Relaxed point defects in HgCdTeSe (R3m)

Each is one defect in a periodic cell, named by the atoms that it adds and removes. Nearby atoms may have rearranged, and its site needn't be the most stable one. Unless it was free, the lattice is the bulk crystal's, which may come from another functional.

Hg in place of one Te atom (Cd12Hg13Se12Te11, charge -2), relaxed in r2SCAN+rVV10:
48
Lattice="-8.9473 2.5829 -7.2853 -2.2368 -9.04 -7.2853 -11.1841 1.2914 7.2853" pbc="T T T"
Se -11.147 -6.43 -11.464
Cd -11.186 -3.744 -11.023
Te -6.816 -3.937 -8.377
Te -16.16 -4.025 -8.348
Te -11.349 -3.636 -8.198
Te -3.889 -7.935 -8.089
Te -8.809 0.591 -8.113
Hg -9.209 -5.309 -7.698
Hg -4.598 -5.326 -7.492
Hg -13.762 -4.957 -7.428
Hg -10.959 -0.963 -7.382
Hg -18.654 -5.642 -7.119
Hg -21.05 -4.417 -6.423
Se -8.829 -5.092 -4.932
Se -15.67 -1.289 -4.763
Se -4.486 -5.178 -4.69
Se -13.454 -5.12 -4.723
Se -11.167 -1.257 -4.654
Se -6.724 -1.286 -4.693
Se -13.387 2.586 -4.652
Cd -11.106 -6.407 -4.453
Se -20.126 -1.167 -4.493
Se -17.764 -5.23 -4.424
Cd -6.738 -6.436 -3.866
Cd -17.903 -2.577 -3.935
Cd -8.939 -2.607 -3.876
Cd -4.523 -2.609 -3.91
Cd -13.43 -2.547 -3.909
Cd -15.637 1.28 -3.902
Cd -11.237 1.264 -3.785
Cd -6.608 1.228 -3.72
Cd -15.552 -6.455 -3.595
Hg -10.97 -6.454 -1.771
Te -9.325 -2.95 -1.079
Te -4.531 -2.608 -1.051
Te -13.591 -2.363 -1.076
Te -15.545 1.037 -1.066
Te -10.986 1.407 -0.957
Te -6.606 1.033 -0.897
Hg -6.862 -3.965 -0.206
Hg -18.088 -0.031 -0.209
Hg -8.954 -0.416 -0.138
Hg -4.089 0.052 -0.1
Hg -11.968 -4.357 0.036
Hg -13.164 0.14 0.172
Se -8.934 -0.053 2.556
Se -13.396 0.008 2.816
Cd -11.127 -1.242 3.668

Hg in place of one Te atom (Cd12Hg13Se12Te11, charge -4), relaxed in r2SCAN+rVV10:
48
Lattice="-8.9473 2.5829 -7.2853 -2.2368 -9.04 -7.2853 -11.1841 1.2914 7.2853" pbc="T T T"
Se -11.197 -6.443 -11.368
Cd -11.161 -3.76 -11.006
Hg -19.259 -5.034 -8.834
Te -15.886 -4.062 -8.33
Te -11.2 -3.798 -8.161
Te -6.613 -3.803 -8.206
Te -4.028 -8.014 -8.084
Te -9.009 0.454 -8.125
Hg -13.549 -5.162 -7.403
Hg -8.914 -5.17 -7.357
Hg -11.119 -1.142 -7.329
Hg -21.203 -4.759 -6.61
Hg -18.668 -2.991 -6.634
Se -13.469 -5.159 -4.676
Se -8.881 -5.11 -4.658
Se -4.443 -5.143 -4.661
Se -6.68 -1.231 -4.671
Se -15.67 -1.296 -4.642
Se -11.211 -1.266 -4.594
Se -13.428 2.579 -4.606
Se -17.806 -5.229 -4.428
Se -20.162 -1.188 -4.45
Cd -11.162 -6.436 -3.984
Cd -6.638 -6.432 -3.821
Cd -17.943 -2.601 -3.761
Cd -13.467 -2.581 -3.763
Cd -4.492 -2.575 -3.817
Cd -8.893 -2.496 -3.846
Cd -15.692 1.265 -3.8
Cd -11.255 1.277 -3.691
Cd -6.601 1.293 -3.7
Cd -15.651 -6.482 -3.606
Hg -11.889 -5.237 -1.461
Te -9.24 -2.705 -1.075
Te -4.604 -2.636 -0.966
Te -15.667 1.589 -0.965
Te -13.163 -2.758 -0.933
Te -11.365 1.196 -0.87
Te -6.653 1.204 -0.858
Hg -15.57 -4.032 -0.205
Hg -6.95 -4.003 -0.16
Hg -17.983 0.187 -0.209
Hg -9.04 -0.142 -0.133
Hg -4.251 0.022 -0.06
Hg -13.851 -0.254 0.016
Se -8.989 -0.045 2.589
Se -13.439 0.013 2.77
Cd -11.229 -1.273 3.629

Hg in place of one Te atom (Cd12Hg13Se12Te11, charge -1, atomic moments summing to 0.6 μB), loosely relaxed in r2SCAN+rVV10:
48
Lattice="-8.9473 2.5829 -7.2853 -2.2368 -9.04 -7.2853 -11.1841 1.2914 7.2853" pbc="T T T"
Se -11.171 -6.431 -11.63
Cd -11.189 -3.789 -11.018
Te -15.954 -4.007 -8.311
Te -6.745 -3.904 -8.302
Te -4.076 -7.924 -8.182
Te -11.224 -3.622 -8.205
Te -8.843 0.665 -8.155
Hg -9.099 -5.314 -7.644
Hg -7.02 -1.285 -7.488
Hg -13.538 -5.013 -7.397
Hg -15.628 -1.412 -7.337
Hg -10.954 -0.936 -7.329
Hg -18.26 -5.435 -6.886
Hg -21.414 -4.185 -6.707
Se -8.89 -5.14 -4.881
Se -4.482 -5.187 -4.666
Se -13.468 -5.13 -4.673
Se -15.663 -1.256 -4.653
Se -6.755 -1.303 -4.693
Se -11.181 -1.26 -4.632
Se -13.417 2.604 -4.641
Se -20.159 -1.16 -4.5
Cd -11.17 -6.458 -4.384
Se -17.888 -5.148 -4.287
Cd -6.745 -6.424 -3.877
Cd -8.967 -2.631 -3.924
Cd -4.537 -2.608 -3.929
Cd -13.434 -2.55 -3.863
Cd -15.685 1.355 -3.9
Cd -17.933 -2.455 -3.841
Cd -11.223 1.293 -3.84
Cd -15.609 -6.487 -3.71
Cd -6.742 1.2 -3.739
Hg -10.674 -6.905 -1.771
Te -9.119 -2.991 -1.082
Te -4.485 -2.593 -1.064
Te -15.705 1.185 -1.053
Te -13.411 -2.572 -1.037
Te -11.165 1.359 -1.006
Te -6.74 1.03 -0.921
Hg -9.152 -0.391 -0.195
Hg -15.693 -4.006 -0.146
Hg -4.256 0.053 -0.065
Hg -11.428 -4.345 -0.025
Hg -13.412 0.007 0.023
Se -9.003 -0.088 2.497
Se -13.448 0.008 2.714
Cd -11.197 -1.223 3.64

Hg in place of one Te atom (Cd12Hg13Se12Te11, charge -3, atomic moments summing to 0.7 μB), relaxed in r2SCAN+rVV10:
48
Lattice="-8.9473 2.5829 -7.2853 -2.2368 -9.04 -7.2853 -11.1841 1.2914 7.2853" pbc="T T T"
Se -11.125 -6.422 -11.474
Cd -11.122 -3.742 -11.004
Te -16.035 -3.971 -8.276
Te -6.675 -3.859 -8.162
Te -11.298 -3.775 -8.169
Te -4.055 -7.93 -8.124
Te -8.918 0.393 -8.134
Hg -13.699 -5.154 -7.421
Hg -9.051 -5.218 -7.411
Hg -11.055 -1.15 -7.252
Hg -21.432 -4.771 -6.763
Hg -18.97 -3.127 -6.579
Se -13.472 -5.134 -4.717
Se -8.897 -5.129 -4.697
Se -4.446 -5.159 -4.619
Se -15.667 -1.293 -4.628
Se -6.693 -1.263 -4.617
Se -13.4 2.596 -4.557
Se -17.799 -5.187 -4.485
Se -11.172 -1.273 -4.549
Se -20.101 -1.196 -4.456
Cd -11.172 -6.455 -4.068
Cd -6.678 -6.412 -3.776
Cd -13.461 -2.564 -3.76
Cd -8.896 -2.568 -3.775
Cd -4.48 -2.584 -3.824
Cd -15.658 1.254 -3.762
Cd -15.632 -6.45 -3.668
Cd -17.897 -2.597 -3.702
Cd -11.193 1.295 -3.734
Cd -6.557 1.286 -3.705
Hg -10.347 -7.648 -1.606
Hg -11.878 -5.17 -1.61
Te -9.236 -2.844 -0.988
Te -4.499 -2.584 -0.958
Te -13.168 -2.71 -0.927
Te -6.656 1.149 -0.873
Te -11.301 1.224 -0.917
Te -15.641 1.585 -0.933
Hg -15.56 -3.959 -0.141
Hg -6.807 -3.914 -0.129
Hg -9.058 -0.227 -0.146
Hg -17.901 0.121 -0.142
Hg -13.76 -0.191 0.047
Hg -4.237 0.068 0.022
Se -8.945 -0.058 2.565
Se -13.415 0.015 2.789
Cd -11.172 -1.25 3.59

Cd in place of one Se atom (Cd13Hg12Se11Te12, charge +4), relaxed in r2SCAN+rVV10:
48
Lattice="-8.9473 2.5829 -7.2853 -2.2368 -9.04 -7.2853 -11.1841 1.2914 7.2853" pbc="T T T"
Cd -11.104 -3.115 -10.951
Cd -11.23 -6.482 -8.778
Te -4.586 -7.598 -8.385
Te -15.763 -3.791 -8.434
Te -6.631 -3.833 -8.386
Te -8.891 -0.183 -8.382
Te -11.236 -3.751 -8.254
Hg -17.945 -5.214 -7.404
Hg -8.79 -5.088 -7.342
Hg -13.74 -5.082 -7.226
Hg -11.27 -0.912 -7.214
Hg -15.76 -1.341 -7.14
Se -17.799 -5.1 -4.752
Se -8.886 -5.134 -4.712
Se -4.459 -5.125 -4.706
Se -6.667 -1.31 -4.711
Se -20.02 -1.247 -4.75
Se -13.345 -5.209 -4.647
Se -11.179 -1.384 -4.644
Se -15.647 -1.287 -4.562
Se -13.501 2.635 -4.647
Cd -13.451 -2.662 -3.988
Cd -8.874 -2.586 -3.951
Cd -15.738 1.301 -3.986
Cd -15.618 -6.38 -3.944
Cd -11.06 -6.387 -3.91
Cd -6.672 -6.393 -3.947
Cd -17.885 -2.584 -3.884
Cd -4.481 -2.591 -3.935
Cd -6.013 0.972 -3.675
Cd -11.902 0.88 -3.614
Te -8.94 -2.716 -1.154
Te -11.19 -6.46 -1.097
Te -4.622 -2.657 -1.107
Te -13.352 -2.476 -1.149
Te -15.54 1.299 -1.148
Te -6.634 1.176 -0.976
Te -11.333 1.207 -0.923
Hg -11.262 -3.896 -0.112
Hg -15.528 -3.735 -0.064
Hg -17.721 0.038 -0.071
Hg -9.044 -0.322 0.062
Hg -4.172 -0.243 0.066
Hg -13.763 -0.19 0.324
Se -8.943 0.084 2.639
Se -13.383 0.016 2.85
Cd -11.09 -1.302 3.344
Hg -11.306 1.214 6.411

Cd in place of one Se atom (Cd13Hg12Se11Te12, charge -2), relaxed in r2SCAN+rVV10:
48
Lattice="-8.9473 2.5829 -7.2853 -2.2368 -9.04 -7.2853 -11.1841 1.2914 7.2853" pbc="T T T"
Hg -10.292 -5.93 -13.1
Cd -11.27 -3.783 -11.584
Cd -11.368 -6.54 -10.541
Te -11.172 -3.821 -8.52
Te -15.622 -3.897 -8.356
Te -6.733 -3.888 -8.375
Te -4.027 -8.005 -8.135
Te -8.946 0.519 -8.137
Hg -4.583 -5.394 -7.476
Hg -6.964 -1.271 -7.486
Hg -11.018 -1.187 -7.485
Hg -13.335 -5.188 -7.355
Hg -9.014 -5.207 -7.365
Hg -17.9 -5.134 -7.295
Hg -15.721 -1.326 -7.278
Se -8.947 -5.172 -4.686
Se -4.612 -5.11 -4.738
Se -6.739 -1.432 -4.746
Se -11.241 -1.343 -4.71
Se -13.483 2.549 -4.697
Se -17.731 -5.197 -4.592
Se -13.394 -5.175 -4.645
Se -15.66 -1.297 -4.6
Se -20.064 -1.125 -4.598
Cd -6.706 1.176 -4.287
Cd -6.726 -6.512 -3.916
Cd -11.156 -6.444 -3.9
Cd -17.928 -2.605 -3.926
Cd -13.424 -2.614 -3.859
Cd -8.998 -2.58 -3.918
Cd -15.683 1.299 -3.858
Cd -4.584 -2.637 -3.818
Cd -15.572 -6.47 -3.665
Cd -11.428 1.134 -3.698
Te -6.651 1.268 -1.233
Te -11.222 -6.493 -1.069
Te -8.957 -2.547 -1.073
Te -13.462 -2.623 -1.011
Te -4.515 -2.603 -0.999
Te -15.712 1.277 -1.009
Te -11.408 1.158 -0.772
Hg -4.3 0.094 -0.182
Hg -8.919 0.079 -0.074
Hg -11.167 -3.911 -0.02
Hg -13.677 -0.147 0.258
Se -8.937 0.025 2.639
Se -13.486 -0.036 2.883
Cd -11.149 -1.203 3.617

Cd in place of one Se atom (Cd13Hg12Se11Te12, charge -4), relaxed in r2SCAN+rVV10:
48
Lattice="-8.9473 2.5829 -7.2853 -2.2368 -9.04 -7.2853 -11.1841 1.2914 7.2853" pbc="T T T"
Hg -11.211 -6.458 -13.094
Cd -11.013 -4.007 -11.653
Cd -11.177 -6.437 -10.178
Te -11.176 -3.656 -8.428
Te -15.65 -3.88 -8.335
Te -6.733 -3.892 -8.343
Te -4.148 -7.956 -8.232
Te -8.955 0.395 -8.231
Hg -9.092 -5.251 -7.452
Hg -18.02 -5.105 -7.452
Hg -4.557 -5.363 -7.371
Hg -13.301 -5.19 -7.391
Hg -6.911 -1.266 -7.383
Hg -11.005 -1.19 -7.153
Se -13.411 -5.243 -4.679
Se -8.939 -5.165 -4.708
Se -4.456 -5.214 -4.654
Se -17.719 -5.124 -4.718
Se -6.747 -1.252 -4.661
Se -19.99 -1.145 -4.711
Se -15.639 -1.281 -4.622
Se -11.261 -1.39 -4.473
Se -13.529 2.558 -4.458
Cd -11.054 1.349 -4.325
Cd -6.765 1.498 -4.343
Cd -6.702 -6.446 -3.908
Cd -4.639 -2.674 -3.884
Cd -17.887 -2.585 -3.91
Cd -8.931 -2.588 -3.911
Cd -11.127 -6.42 -3.792
Cd -13.478 -2.703 -3.837
Cd -15.788 1.306 -3.842
Cd -15.654 -6.475 -3.73
Te -8.956 -2.569 -1.055
Te -11.287 1.233 -1.093
Te -6.511 1.183 -1.133
Te -11.469 -6.626 -1.01
Te -13.478 -2.582 -0.989
Te -4.43 -2.561 -1.025
Te -15.671 1.231 -0.993
Hg -11.189 -4.023 -0.156
Hg -8.91 0.121 -0.114
Hg -6.679 -3.848 -0.041
Hg -4.299 0.092 0.149
Hg -13.395 0.002 0.209
Se -9.005 0.056 2.602
Se -13.516 -0.054 2.845
Cd -11.191 -1.261 3.556

Cd in place of one Se atom (Cd13Hg12Se11Te12, charge -1, atomic moments summing to 0.5 μB), relaxed in r2SCAN+rVV10:
48
Lattice="-8.9473 2.5829 -7.2853 -2.2368 -9.04 -7.2853 -11.1841 1.2914 7.2853" pbc="T T T"
Hg -10.244 -6.311 -13.044
Cd -11.213 -3.815 -11.464
Cd -11.448 -6.438 -10.387
Te -15.661 -3.914 -8.379
Te -6.739 -3.9 -8.369
Te -11.196 -3.704 -8.426
Te -8.92 0.5 -8.169
Te -4.047 -8.026 -8.118
Hg -17.97 -5.125 -7.356
Hg -11.037 -1.072 -7.397
Hg -13.358 -5.129 -7.336
Hg -9.045 -5.133 -7.34
Hg -15.72 -1.36 -7.279
Se -4.542 -5.172 -4.768
Se -6.701 -1.442 -4.754
Se -8.951 -5.166 -4.665
Se -11.218 -1.283 -4.664
Se -17.657 -5.19 -4.633
Se -13.371 -5.153 -4.637
Se -15.667 -1.292 -4.612
Se -20.082 -1.198 -4.637
Cd -6.46 1.107 -4.137
Cd -6.708 -6.488 -3.933
Cd -11.157 -6.439 -3.852
Cd -4.528 -2.686 -3.863
Cd -17.918 -2.619 -3.914
Cd -13.423 -2.586 -3.868
Cd -8.975 -2.569 -3.919
Cd -15.681 1.304 -3.886
Cd -15.518 -6.471 -3.656
Cd -11.531 1.196 -3.743
Te -6.774 1.333 -1.233
Te -8.951 -2.574 -1.079
Te -11.337 -6.499 -1.013
Te -13.472 -2.587 -1.027
Te -4.54 -2.616 -1.038
Te -15.695 1.282 -1.039
Te -11.378 1.22 -0.839
Hg -4.354 0.094 -0.318
Hg -15.754 -4.107 -0.234
Hg -18.112 0.018 -0.217
Hg -11.19 -3.902 -0.078
Hg -8.981 -0.001 -0.027
Hg -13.647 -0.11 0.23
Se -4.578 0.013 2.486
Se -8.956 0.026 2.654
Se -13.457 -0.027 2.85
Cd -11.163 -1.26 3.592

Cd in place of one Te atom (Cd13Hg12Se12Te11, charge -2), relaxed in r2SCAN+rVV10:
48
Lattice="-8.9473 2.5829 -7.2853 -2.2368 -9.04 -7.2853 -11.1841 1.2914 7.2853" pbc="T T T"
Se -11.129 -6.42 -11.429
Cd -11.19 -3.713 -11.008
Te -16.189 -4.023 -8.385
Te -6.871 -3.974 -8.412
Te -11.38 -3.625 -8.19
Te -3.878 -7.926 -8.107
Te -8.795 0.588 -8.134
Hg -9.284 -5.355 -7.714
Hg -4.635 -5.317 -7.522
Hg -13.809 -4.944 -7.418
Hg -10.947 -0.956 -7.386
Hg -18.663 -5.757 -7.137
Hg -21.017 -4.405 -6.348
Se -8.832 -5.088 -4.964
Se -15.67 -1.285 -4.789
Se -4.484 -5.172 -4.707
Se -13.436 -5.112 -4.734
Se -11.165 -1.253 -4.659
Se -6.716 -1.284 -4.713
Se -13.385 2.591 -4.659
Se -17.77 -5.237 -4.453
Se -20.132 -1.167 -4.528
Cd -11.075 -6.368 -4.19
Cd -17.9 -2.575 -3.975
Cd -6.749 -6.418 -3.904
Cd -8.927 -2.615 -3.913
Cd -4.523 -2.61 -3.924
Cd -13.435 -2.548 -3.924
Cd -15.645 1.284 -3.916
Cd -11.254 1.259 -3.781
Cd -6.59 1.208 -3.696
Cd -15.538 -6.425 -3.62
Cd -10.88 -6.412 -1.549
Te -9.341 -2.966 -1.115
Te -4.525 -2.61 -1.062
Te -13.639 -2.297 -1.083
Te -15.508 0.954 -1.076
Te -10.939 1.431 -0.966
Te -6.61 0.998 -0.886
Hg -6.863 -3.958 -0.241
Hg -18.093 -0.07 -0.241
Hg -8.963 -0.466 -0.104
Hg -4.075 0.054 -0.113
Hg -12.077 -4.339 -0.005
Hg -13.076 0.185 0.221
Se -8.921 -0.024 2.558
Se -13.386 0.015 2.835
Cd -11.097 -1.244 3.641

Cd in place of one Te atom (Cd13Hg12Se12Te11, charge -4), loosely relaxed in r2SCAN+rVV10:
48
Lattice="-8.9473 2.5829 -7.2853 -2.2368 -9.04 -7.2853 -11.1841 1.2914 7.2853" pbc="T T T"
Se -11.184 -6.483 -11.495
Cd -11.153 -3.821 -11.044
Cd -19.051 -4.911 -8.677
Te -15.915 -4.069 -8.397
Te -11.272 -3.879 -8.208
Te -6.597 -3.83 -8.229
Te -9.051 0.388 -8.176
Te -4.032 -8.05 -8.127
Hg -13.634 -5.236 -7.369
Hg -8.932 -5.145 -7.402
Hg -11.16 -1.225 -7.399
Hg -21.178 -4.888 -6.735
Hg -18.764 -2.858 -6.63
Se -13.427 -5.224 -4.683
Se -4.425 -5.179 -4.692
Se -8.865 -5.13 -4.714
Se -15.66 -1.345 -4.7
Se -11.218 -1.304 -4.657
Se -6.674 -1.253 -4.712
Se -13.431 2.542 -4.651
Se -17.791 -5.252 -4.525
Se -20.14 -1.236 -4.425
Cd -11.084 -6.539 -3.898
Cd -6.636 -6.464 -3.896
Cd -4.486 -2.604 -3.868
Cd -8.896 -2.526 -3.91
Cd -15.703 1.215 -3.864
Cd -17.896 -2.657 -3.77
Cd -13.456 -2.634 -3.806
Cd -11.242 1.245 -3.761
Cd -6.586 1.28 -3.757
Cd -15.646 -6.499 -3.649
Hg -11.92 -5.29 -1.501
Te -9.266 -2.666 -1.137
Te -13.174 -2.798 -0.967
Te -4.634 -2.68 -1.019
Te -15.724 1.57 -1.047
Te -11.365 1.157 -0.941
Te -6.616 1.219 -0.92
Hg -15.565 -4.077 -0.217
Hg -7.013 -4.007 -0.219
Hg -8.991 -0.1 -0.177
Hg -18.019 0.156 -0.232
Hg -4.25 -0.037 -0.101
Hg -13.852 -0.26 -0.041
Se -8.986 -0.089 2.544
Se -13.442 -0.009 2.72
Cd -11.23 -1.288 3.572

Cd in place of one Te atom (Cd13Hg12Se12Te11, charge -1, atomic moments summing to 0.6 μB), loosely relaxed in r2SCAN+rVV10:
48
Lattice="-8.9473 2.5829 -7.2853 -2.2368 -9.04 -7.2853 -11.1841 1.2914 7.2853" pbc="T T T"
Se -11.094 -6.403 -11.778
Cd -11.183 -3.805 -11.063
Te -6.904 -3.993 -8.355
Te -16.087 -4.019 -8.321
Te -11.376 -3.664 -8.223
Te -8.84 0.5 -8.157
Te -3.973 -7.92 -8.147
Hg -9.289 -5.357 -7.588
Hg -4.639 -5.321 -7.489
Hg -6.92 -1.372 -7.48
Hg -18.706 -5.755 -7.261
Hg -13.693 -5.031 -7.291
Hg -10.988 -1.01 -7.334
Hg -21.171 -4.494 -6.946
Se -8.904 -5.132 -4.799
Se -15.701 -1.308 -4.764
Se -4.479 -5.182 -4.703
Se -6.725 -1.282 -4.699
Se -17.831 -5.221 -4.56
Se -13.458 -5.137 -4.588
Se -11.175 -1.258 -4.63
Se -20.151 -1.226 -4.605
Se -13.392 2.583 -4.625
Cd -11.181 -6.442 -4.09
Cd -6.703 -6.434 -3.86
Cd -17.936 -2.603 -3.926
Cd -8.928 -2.574 -3.862
Cd -4.527 -2.615 -3.937
Cd -13.451 -2.516 -3.881
Cd -15.625 1.244 -3.874
Cd -11.148 1.317 -3.901
Cd -6.654 1.263 -3.765
Cd -15.667 -6.444 -3.635
Cd -10.206 -5.959 -1.463
Te -4.506 -2.607 -1.066
Te -13.666 -2.295 -1.056
Te -15.523 0.912 -1.051
Te -9.293 -2.863 -1.042
Te -10.96 1.415 -1.03
Te -6.616 1.025 -0.93
Hg -6.816 -3.924 -0.204
Hg -12.054 -4.321 -0.067
Hg -8.949 -0.305 0.003
Hg -4.127 0.025 -0.047
Hg -13.084 0.181 0.216
Se -8.947 -0.034 2.703
Se -13.403 0.007 2.819
Cd -11.177 -1.331 3.636

Cd in place of one Te atom (Cd13Hg12Se12Te11, charge -3, atomic moments summing to 0.6 μB), relaxed in r2SCAN+rVV10:
48
Lattice="-8.9473 2.5829 -7.2853 -2.2368 -9.04 -7.2853 -11.1841 1.2914 7.2853" pbc="T T T"
Se -11.11 -6.459 -11.635
Cd -11.164 -3.817 -11.066
Cd -18.947 -4.859 -8.677
Te -16.037 -3.957 -8.372
Te -11.376 -3.883 -8.232
Te -6.674 -3.894 -8.204
Te -9.008 0.294 -8.188
Te -3.973 -8.011 -8.149
Hg -13.773 -5.242 -7.379
Hg -9.071 -5.212 -7.449
Hg -11.139 -1.266 -7.326
Hg -21.094 -5.129 -6.84
Hg -19.13 -2.795 -6.554
Se -13.446 -5.199 -4.716
Se -4.447 -5.18 -4.683
Se -8.895 -5.139 -4.746
Se -15.671 -1.337 -4.681
Se -6.691 -1.272 -4.68
Se -17.79 -5.228 -4.596
Se -11.194 -1.309 -4.616
Se -13.403 2.559 -4.626
Se -20.113 -1.22 -4.335
Cd -11.099 -6.531 -3.95
Cd -6.67 -6.444 -3.887
Cd -8.896 -2.572 -3.857
Cd -4.489 -2.606 -3.872
Cd -13.462 -2.618 -3.808
Cd -15.658 1.211 -3.821
Cd -11.173 1.273 -3.831
Cd -15.652 -6.464 -3.664
Cd -17.864 -2.685 -3.738
Cd -6.547 1.274 -3.749
Hg -11.978 -5.295 -1.597
Te -9.293 -2.754 -1.067
Te -13.201 -2.768 -0.968
Te -4.56 -2.639 -1.012
Te -11.288 1.189 -1.003
Te -15.683 1.545 -1.005
Te -6.607 1.154 -0.92
Hg -15.59 -4.047 -0.205
Hg -6.929 -3.886 -0.168
Hg -17.95 0.088 -0.204
Hg -8.999 -0.165 -0.149
Hg -4.187 0.011 -0.059
Hg -13.718 -0.197 -0.036
Se -8.943 -0.078 2.564
Se -13.443 0.009 2.714
Cd -11.205 -1.223 3.532

Te in place of one Hg atom (Cd24Hg23Se24Te25, charge +2), relaxed in r2SCAN+rVV10:
96
Lattice="13.421 7.7486 0 13.421 -7.7486 0 -4.4737 5.1657 -14.5706" pbc="T T T"
Hg 4.505 5.175 -14.561
Hg 13.441 5.171 -14.569
Hg 15.626 1.289 -14.524
Hg 6.717 1.373 -14.495
Hg 11.15 1.407 -14.478
Hg 0.107 5.083 -14.477
Hg 8.933 5.158 -14.525
Hg 11.237 9.003 -14.513
Hg 15.634 9.043 -14.531
Hg 17.802 5.06 -14.426
Hg 6.55 9.025 -14.427
Se 2.218 1.302 -11.884
Se 6.705 1.295 -11.86
Se 11.183 1.279 -11.855
Se 15.666 1.298 -11.882
Se -0.015 5.17 -11.853
Se 4.471 5.171 -11.903
Se 8.949 5.151 -11.879
Se 13.419 5.167 -11.908
Se 11.172 9.048 -11.873
Se 17.889 5.173 -11.814
Se 6.718 9.045 -11.82
Se 8.927 -2.572 -11.637
Cd 4.452 0.03 -11.131
Cd 13.44 0.012 -11.129
Cd -2.216 3.855 -11.057
Cd 2.247 3.88 -11.143
Cd 6.7 3.891 -11.139
Cd 11.194 3.882 -11.143
Cd 15.629 3.872 -11.13
Cd 4.46 7.736 -11.128
Cd 8.96 7.722 -11.128
Cd 13.416 7.741 -11.15
Cd 8.936 0.053 -11.05
Cd 20.092 3.861 -11.029
Te 11.178 -3.865 -8.251
Te 4.484 0.017 -8.313
Te 13.418 -0.003 -8.311
Te 17.883 -0.003 -8.31
Te 15.653 3.843 -8.313
Te 2.242 3.886 -8.321
Te 6.719 3.891 -8.318
Te 11.178 3.866 -8.32
Te 13.413 7.747 -8.327
Te 8.926 7.756 -8.308
Te 8.941 0.022 -8.246
Te 20.106 3.871 -8.227
Hg 15.667 6.441 -7.371
Hg 6.702 -1.277 -7.25
Hg 15.654 -1.288 -7.275
Hg 0.015 2.582 -7.315
Hg 4.487 2.608 -7.304
Hg 13.408 2.576 -7.285
Hg 22.362 2.577 -7.251
Hg 6.694 6.464 -7.271
Hg 11.17 6.456 -7.331
Hg 11.188 -1.269 -7.249
Hg 8.941 2.615 -7.248
Hg 17.871 2.557 -7.237
Se 15.686 6.443 -4.67
Se 13.422 -5.146 -4.623
Se 6.723 -1.287 -4.58
Se 11.184 -1.27 -4.579
Se 15.661 -1.276 -4.607
Se 20.119 -1.292 -4.602
Se 4.484 2.594 -4.623
Se 8.935 2.588 -4.582
Se 13.42 2.579 -4.607
Se 17.9 2.569 -4.571
Se 22.374 2.582 -4.573
Se 11.169 6.45 -4.639
Cd 2.237 1.282 -4.073
Cd 13.434 5.183 -4.054
Cd 24.625 1.281 -3.998
Cd 8.96 -2.575 -3.857
Cd 13.427 -2.554 -3.903
Cd 17.883 -2.576 -3.877
Cd 6.702 1.292 -3.861
Cd 11.174 1.313 -3.864
Cd 15.658 1.298 -3.86
Cd 20.137 1.278 -3.861
Cd 8.93 5.169 -3.905
Cd 17.917 5.157 -3.902
Te 2.343 1.344 -1.153
Te 13.405 -2.576 -1.059
Te 24.551 1.286 -1.074
Te 13.38 5.098 -1.131
Te 8.907 5.158 -1.061
Te 17.88 5.154 -1.058
Te 8.936 -2.594 -1.018
Te 17.878 -2.594 -1.038
Te 6.711 1.294 -1.022
Te 11.208 1.339 -1.022
Te 15.644 1.281 -1.022
Te 20.171 1.296 -1.02
Te 0.067 0.004 -0.061
